Relaxed structures: P3121 GaAsO4(0001) on Fd-3m Si(111)

4 cells of GaAsO4(0001) on 7 of Si(111), with [2-1-10] along [2-31]; the film is strained by +3.1% and +3.1% in the plane and −1.6% along its normal. The learned potential PET-MAD placed the film on the substrate, for up to three pairs of terminations. DFT then relaxed up to 6 Å on each side of the interface, with the rest of the substrate held and the rest of the film rigid, and the same atoms of each slab alone.

The interface (20 As, 20 Ga, 7 H, 80 O and 112 Si atoms), relaxed in r2SCAN+rVV10:
239
Lattice="-1.9202 9.9774 0 -7.6806 -6.6516 0 0 0 57.6" pbc="T T F"
H -5.749 -3.32 6.947
H -7.669 0.006 6.947
H -3.829 0.006 6.947
H -9.589 3.332 6.947
H -5.749 3.332 6.947
H -1.909 3.332 6.947
H -3.829 6.657 6.947
Si -5.752 -3.322 8.441
Si -7.672 0.004 8.441
Si -3.832 0.004 8.441
Si -9.592 3.33 8.441
Si -5.752 3.33 8.441
Si -1.911 3.33 8.441
Si -3.832 6.655 8.441
Si -7.673 -2.215 9.197
Si -3.833 -2.215 9.197
Si -5.753 1.111 9.197
Si -1.913 1.111 9.197
Si -7.673 4.437 9.197
Si -3.833 4.437 9.197
Si -1.912 7.763 9.197
Si -7.671 -2.214 11.546
Si -3.831 -2.214 11.546
Si -5.751 1.112 11.546
Si -1.911 1.112 11.546
Si -7.671 4.438 11.546
Si -3.831 4.438 11.546
Si -1.911 7.764 11.546
Si -7.671 -4.431 12.326
Si -5.751 -1.106 12.326
Si -1.911 -1.106 12.326
Si -7.671 2.22 12.326
Si -3.831 2.22 12.326
Si -5.751 5.546 12.326
Si -1.91 5.546 12.326
Si -7.681 -4.434 14.672
Si -5.76 -1.109 14.672
Si -1.92 -1.109 14.672
Si -7.681 2.217 14.672
Si -3.84 2.217 14.672
Si -5.76 5.543 14.672
Si -1.92 5.543 14.672
Si -5.76 -3.326 15.456
Si -7.681 0 15.456
Si -3.84 0 15.456
Si 0 0 15.456
Si -5.76 3.326 15.456
Si -1.92 3.326 15.456
Si -3.84 6.652 15.456
Si -5.76 -3.326 17.808
Si -7.681 0 17.808
Si -3.84 0 17.808
Si 0 0 17.808
Si -5.76 3.326 17.808
Si -1.92 3.326 17.808
Si -3.84 6.652 17.808
Si -7.681 -2.217 18.592
Si -3.84 -2.217 18.592
Si -5.76 1.109 18.592
Si -1.92 1.109 18.592
Si -7.681 4.434 18.592
Si -3.84 4.434 18.592
Si -1.92 7.76 18.592
Si -7.681 -2.217 20.944
Si -3.84 -2.217 20.944
Si -5.76 1.109 20.944
Si -1.92 1.109 20.944
Si -7.681 4.434 20.944
Si -3.84 4.434 20.944
Si -1.92 7.76 20.944
Si -7.681 -4.434 21.727
Si -5.76 -1.109 21.727
Si -1.92 -1.109 21.727
Si -7.681 2.217 21.727
Si -3.84 2.217 21.727
Si -5.76 5.543 21.727
Si -1.92 5.543 21.727
Si -7.681 -4.434 24.079
Si -5.76 -1.109 24.079
Si -1.92 -1.109 24.079
Si -7.681 2.217 24.079
Si -3.84 2.217 24.079
Si -5.76 5.543 24.079
Si -1.92 5.543 24.079
Si -5.76 -3.326 24.863
Si -7.681 0 24.863
Si -3.84 0 24.863
Si 0 0 24.863
Si -5.76 3.326 24.863
Si -1.92 3.326 24.863
Si -3.84 6.652 24.863
Si -5.756 -3.312 27.197
Si -7.663 0.045 27.228
Si -3.843 0.038 27.22
Si -9.585 3.317 27.226
Si -5.741 3.337 27.238
Si -1.9 3.351 27.194
Si -3.801 6.716 27.231
Si -3.81 4.493 27.942
Si -7.665 -2.178 27.955
Si -3.851 -2.19 27.956
Si -1.896 1.134 27.962
Si -7.67 4.453 27.976
Si -5.75 1.123 28.093
Si -1.865 7.779 28.135
Si -7.645 -2.178 30.292
Si -3.835 -2.193 30.29
Si -1.857 1.179 30.293
Si -7.643 4.505 30.323
Si -3.782 4.533 30.277
Si -5.707 1.123 30.505
Si -1.85 7.818 30.575
Si -1.955 -1.032 31.026
Si -3.753 2.336 31.019
Si -5.708 5.585 30.997
Si -7.635 -4.359 31.126
Si -5.754 -1.159 31.214
Si -1.845 5.52 31.206
Si -7.559 2.371 31.27
O -7.689 -4.225 32.746
O -5.991 -1.366 32.878
O -7.346 2.848 32.895
O -1.729 5.039 32.866
Ga -2.369 -1.463 33.283
Ga -3.556 2.721 33.332
O -2.961 7.2 33.481
O -3.75 -2.733 33.552
As -0.986 1.21 33.789
O -5.016 1.702 33.971
As -5.234 -2.257 34.164
As -2.644 5.73 34.159
As -6.553 2.25 34.306
O -2.142 2.41 34.384
O -3.865 4.504 34.415
O -5.966 -3.647 34.678
O -2.369 -0.522 34.802
O -7.52 0.966 34.752
O -7.775 -5.479 35.243
O -6.392 3.498 35.446
O -5.189 -1.223 35.481
O -1.986 6.011 35.676
Ga -7.116 -4.039 36.069
Ga -3.54 -0.678 36.121
Ga -4.801 4.186 36.113
Ga -8.581 0.774 36.234
O -5.09 5.917 36.617
O -7.902 -2.491 36.669
O -4.184 0.929 36.683
O -9.021 2.447 36.768
O -3.807 3.427 37.461
O -6.488 -4.876 37.601
O -2.804 -1.563 37.575
O -7.587 0.107 37.605
As -7.487 -1.519 37.987
As -3.647 1.807 37.987
As -8.447 3.47 37.987
As -4.607 6.795 37.987
O -5.885 -1.866 38.404
O -2.045 1.459 38.404
O -6.845 3.122 38.404
O -3.005 6.448 38.404
O -8.466 -1.886 39.323
O -4.625 1.44 39.323
O -9.426 3.103 39.323
O -5.586 6.428 39.323
Ga -5.242 -2.783 39.868
Ga -1.402 0.542 39.868
Ga -6.202 2.205 39.868
Ga -2.362 5.531 39.868
O -6.407 -4.101 40.4
O -2.567 -0.776 40.4
O -7.367 0.887 40.4
O -3.527 4.213 40.4
O -5.002 -1.642 41.3
O -1.161 1.684 41.3
O -5.962 3.347 41.3
O -2.122 6.673 41.3
As -7.454 -4.101 41.735
As -3.614 -0.775 41.735
As -8.414 0.887 41.735
As -4.574 4.213 41.735
O -7.952 -2.538 42.152
O -4.112 0.788 42.152
O -8.912 2.45 42.152
O -5.072 5.776 42.152
O -6.65 -4.765 43.072
O -2.809 -1.439 43.072
O -7.61 0.224 43.072
O -3.769 3.549 43.072
Ga -7.482 -1.525 43.617
Ga -3.642 1.801 43.617
Ga -8.442 3.464 43.617
Ga -4.602 6.79 43.617
O -5.758 -1.875 44.148
O -1.918 1.451 44.148
O -6.718 3.114 44.148
O -2.878 6.44 44.148
O -8.59 -1.886 45.05
O -4.749 1.44 45.05
O -9.55 3.102 45.05
O -5.709 6.428 45.05
As -5.234 -2.781 45.483
As -1.394 0.545 45.483
As -6.194 2.208 45.483
As -2.354 5.533 45.483
O -6.377 -3.932 45.9
O -3.497 4.389 45.907
O -2.452 -0.66 45.991
O -7.239 1.001 46.013
O -1.187 1.641 46.715
O -6.013 3.315 46.706
O -4.927 -1.77 46.861
O -2.042 6.533 46.867
Ga -7.378 -4.291 47.487
Ga -3.463 -0.85 47.504
Ga -8.242 0.777 47.533
Ga -4.527 4.036 47.476
O -7.807 -2.538 47.893
O -4.947 5.8 47.859
O -5.848 -4.869 48.409
O -3.633 0.784 48.44
O -2.964 3.479 48.386
O -8.385 2.388 48.511
O -2.597 -1.748 48.887
O -7.384 -0.117 48.921
O -0.92 1.677 49.187
As -2.568 1.902 49.156
O -5.699 3.32 49.185
As -7.35 3.533 49.155
As -7.472 -1.742 49.32
As -4.574 6.608 49.274
O -3.102 6.068 49.949
O -5.985 -2.238 49.989
Ga -5.488 -4.011 50.156
Ga -2.651 4.298 50.152
O -0.878 4.543 50.565
O -5.635 6.271 50.557
O -3.007 2.55 50.703
O -7.78 4.225 50.692

The strained slab of P3121 GaAsO4(0001) alone (20 As, 20 Ga and 80 O atoms), relaxed in r2SCAN+rVV10:
120
Lattice="-1.9202 9.9774 0 -7.6806 -6.6516 0 0 0 32" pbc="T T F"
O -1.137 -0.361 7.11
O -2.025 4.476 7.165
O -4.09 -1.94 7.389
O -5.147 3.144 7.36
O -3.494 6.635 7.586
Ga -2.336 -1.721 7.686
O -6.862 -1.443 7.676
Ga -3.389 3.264 7.713
O -7.92 3.548 7.746
O -2.811 1.571 7.853
As -5.515 -1.996 8.368
As -1.478 0.705 8.394
As -6.537 3.013 8.381
As -2.367 5.656 8.35
O -6.617 1.384 8.944
O -5.635 -3.613 8.957
O -2.188 -0.643 9.307
O -3.262 4.425 9.26
O -0.58 1.642 9.41
O -1.493 6.531 9.445
O -5.13 -1.172 9.839
O -6.133 3.81 9.864
Ga -6.911 -3.95 10.19
Ga -7.876 1.033 10.193
Ga -3.595 -0.671 10.562
Ga -4.598 4.332 10.573
O -3.86 1.121 10.816
O -4.843 6.129 10.812
O -7.705 -2.425 10.925
O -8.673 2.558 10.929
O -6.387 -4.792 11.746
O -7.34 0.199 11.75
O -2.619 -1.421 11.907
O -3.584 3.565 11.882
As -7.247 -1.409 12.211
As -3.407 1.916 12.211
As -8.207 3.579 12.211
As -4.367 6.905 12.211
O -5.645 -1.757 12.629
O -1.805 1.569 12.629
O -6.605 3.232 12.629
O -2.765 6.558 12.629
O -8.226 -1.776 13.547
O -4.385 1.55 13.547
O -9.186 3.212 13.547
O -5.346 6.538 13.547
Ga -5.002 -2.674 14.093
Ga -1.161 0.652 14.093
Ga -5.962 2.315 14.093
Ga -2.122 5.641 14.093
O -6.167 -3.992 14.624
O -2.327 -0.666 14.624
O -7.127 0.997 14.624
O -3.287 4.323 14.624
O -4.762 -1.532 15.524
O -0.921 1.794 15.524
O -5.722 3.457 15.524
O -1.881 6.783 15.524
As -7.214 -3.991 15.959
As -3.374 -0.666 15.959
As -8.174 0.997 15.959
As -4.334 4.323 15.959
O -7.712 -2.428 16.376
O -3.871 0.897 16.376
O -8.672 2.56 16.376
O -4.832 5.886 16.376
O -6.409 -4.655 17.297
O -2.569 -1.329 17.297
O -7.37 0.333 17.297
O -3.529 3.659 17.297
Ga -7.242 -1.415 17.842
Ga -3.401 1.911 17.842
Ga -8.202 3.574 17.842
Ga -4.362 6.9 17.842
O -5.518 -1.765 18.373
O -1.678 1.561 18.373
O -6.478 3.224 18.373
O -2.638 6.55 18.373
O -8.35 -1.776 19.274
O -4.509 1.549 19.274
O -9.309 3.212 19.274
O -5.469 6.538 19.274
As -4.994 -2.671 19.708
As -1.154 0.654 19.708
As -5.954 2.317 19.708
As -2.114 5.643 19.708
O -6.137 -3.822 20.124
O -3.257 4.498 20.132
O -2.212 -0.55 20.216
O -6.999 1.11 20.237
O -0.947 1.751 20.939
O -5.773 3.424 20.93
O -4.687 -1.66 21.086
O -1.802 6.643 21.091
Ga -7.138 -4.181 21.712
Ga -3.223 -0.741 21.729
Ga -4.287 4.145 21.7
Ga -8.002 0.886 21.757
O -7.566 -2.428 22.117
O -4.707 5.91 22.083
O -5.608 -4.759 22.633
O -2.724 3.589 22.61
O -3.393 0.893 22.665
O -8.145 2.497 22.735
O -2.357 -1.638 23.112
O -7.144 -0.007 23.145
O -0.68 1.787 23.411
As -2.328 2.012 23.38
O -5.458 3.43 23.41
As -7.11 3.643 23.38
As -7.232 -1.632 23.545
As -4.334 6.718 23.498
O -5.745 -2.128 24.214
O -2.862 6.178 24.174
Ga -5.248 -3.902 24.381
Ga -2.411 4.408 24.377
O -8.319 -1.999 24.79
O -5.395 6.38 24.781
O -2.767 2.66 24.927
O -7.54 4.335 24.916
